Relaxed structures from a DFT study of an O vacancy in amorphous In-Ga-Zn oxide (In:Ga:Zn = 1:1:2)

They can include metastable forms and reference structures, such as a clean host or a free molecule. Learned potentials proposed many of the starting structures, and made any amorphous part.

A periodic cell (Ga18In18O89Zn36), relaxed in HSE06:
161
Lattice="12.8108 0 0 0 12.8108 0 0 0 12.8108" pbc="T T T"
Ga 1.478 0.117 0.142
Zn 0.228 4.28 0.088
O 6.775 5.17 0.279
O 11.911 5.851 0.284
Zn 7.393 7.04 0.536
O 3.88 9.08 0.516
Ga 3.22 3.205 0.556
O 8.691 10.337 0.601
O 2.437 1.577 0.674
O 2.01 4.591 0.721
Ga 9.103 12.125 0.749
Zn 1.956 8.57 0.752
In 4.34 11.286 0.759
O 12.029 2.68 0.92
O 5.04 0.46 0.994
Ga 6.769 0.848 1.085
O 4.404 5.954 1.387
Ga 11.482 9.904 1.412
Ga 10.466 3.539 1.485
O 7.13 2.635 1.591
O 0.521 12.518 1.639
O 10.803 8.272 1.925
In 11.555 0.734 1.983
In 5.878 4.438 2.011
Ga 2.667 5.773 2.004
Zn 5.026 8.445 2.015
O 4.251 3.154 2.142
Zn 11.456 6.422 2.071
O 0.456 9.611 2.109
O 8.005 12.751 2.149
O 1.871 7.396 2.232
O 7.011 7.94 2.153
Zn 7.581 9.92 2.163
O 10.717 11.45 2.2
Zn 3.593 1.024 2.271
O 5.703 10.44 2.262
O 9.918 2.049 2.392
O 3.289 11.819 2.522
O 10.27 4.961 2.565
In 1.382 11.258 3.057
In 8.139 1.789 3.379
O 7.016 5.257 3.49
Ga 0.649 8.225 3.514
O 2.414 4.897 3.602
Zn 9.931 8.424 3.597
O 12.647 6.425 3.718
Zn 4.86 11.263 3.676
O 8.659 9.866 3.84
O 4.875 8.08 3.913
Zn 9.833 11.481 3.912
O 12.014 0.835 4.023
Zn 3.55 3.413 3.996
Zn 9.071 5.002 4.04
O 2.967 1.573 4.118
In 6.865 7.289 4.237
O 6.276 0.936 4.331
O 2.011 9.303 4.404
Ga 0.895 5.128 4.568
O 9.408 6.861 4.608
O 11.958 8.675 4.65
O 9.073 0.36 4.731
In 0.996 1.386 4.924
O 8.346 3.326 4.939
O 0.263 3.439 4.928
O 1.304 12.087 4.905
Ga 3.48 8.319 5.031
Zn 6.628 4.207 5.201
Zn 4.484 0.902 5.251
Zn 10.73 1.176 5.298
O 4.271 11.698 5.379
O 4.776 3.717 5.465
Ga 7.417 0.195 5.593
O 2.938 6.733 5.648
In 11.317 6.692 5.66
O 10.274 10.736 5.711
O 7.207 8.605 5.83
Ga 8.497 9.956 5.85
Zn 4.424 5.63 6.045
O 6.324 6.009 5.996
O 7.204 11.275 6
Ga 11.69 9.69 6.183
In 2.349 10.88 6.17
O 0.43 5.756 6.286
Zn 5.464 10.565 6.518
O 10.589 4.987 6.615
O 3.831 9.364 6.616
Zn 8.689 2.725 6.856
In 12.345 3.643 6.91
O 7.36 1.285 7.039
O 0.733 1.671 6.975
O 10.597 2.081 6.955
O 0.388 10.308 7.01
O 4.129 1.281 7.134
O 11.062 8.196 7.159
Zn 1.959 6.369 7.307
Zn 6.918 7.362 7.262
Zn 4.21 3.22 7.42
O 3.554 5.002 7.751
O 8.828 9.804 7.774
Zn 2.291 1.049 7.932
Zn 9.496 5.387 8.128
O 2.327 11.791 8.222
O 5.628 11.291 8.323
In 5.864 0.754 8.402
O 8.291 3.861 8.393
Zn 11.202 1.124 8.462
O 8.511 7.038 8.503
Ga 9.817 8.424 8.499
Zn 3.914 8.643 8.487
Ga 0.542 11.238 8.576
O 2.298 7.601 8.716
O 5.568 7.598 8.674
O 5.436 2.819 8.972
Zn 4.48 5.946 9.128
In 7.667 10.868 9.056
O 12.102 12.454 9.063
O 2.502 2.124 9.516
In 12.473 4.698 9.49
Zn 3.992 11.521 9.451
Ga 6.852 3.779 9.574
O 7.432 12.803 9.651
O 10.381 5.043 9.969
O 4.711 0.36 10.238
O 10.417 1.653 10.232
Zn 9.485 3.329 10.199
O 6.179 5.387 10.165
In 7.162 7.312 10.213
O 10.56 8.471 10.165
O 3.772 9.68 10.233
O 0.371 10.359 10.185
O 0.159 6.505 10.331
Ga 1.895 7.063 10.443
O 7.609 9.322 10.39
Zn 4.153 2.26 10.493
Zn 1.047 1.954 10.57
O 9.635 11.382 10.606
Zn 8.939 0.471 10.792
O 3.426 6.164 10.789
O 7.719 2.885 10.907
Zn 12.363 8.558 10.881
O 12.751 3.402 11.149
In 11.638 11.741 11.095
Zn 2.047 10.182 11.152
Zn 6.223 12.458 11.263
O 0.253 0.514 11.617
In 9.331 9.482 11.617
O 1.428 8.384 11.727
Ga 4.906 9.168 11.678
In 10.296 5.883 11.875
O 8.725 7.23 11.941
O 5.837 7.603 11.892
Zn 11.461 1.93 11.951
O 4.367 3.494 11.983
O 5.632 10.8 12.014
In 4.909 5.593 12.076
O 7.726 0.281 12.398
O 11.477 9.948 12.373
O 2.522 11.526 12.429
O 9.703 3.95 12.632
Zn 7.796 3.541 12.69
O 10.581 0.2 12.809
